Relaxed crystal structures

Mg8ZnN6 (C222), relaxed in HSE06:
{"group": "C222", "cell": {"a": 5.12, "b": 14.363, "c": 5.07}, "sites": [["Mg", "2a", 0, 0, 0], ["Zn", "2b", 0, 0.5, 0], ["Mg", "2c", 0.5, 0, 0.5], ["Mg", "4g", 0, 0.1956, 0], ["Mg", "4h", 0, 0.1286, 0.5], ["Mg", "4h", 0, 0.3244, 0.5], ["N", "8l", 0.2595, 0.0826, 0.2413], ["N", "4k", 0.25, 0.25, 0.7154]]}
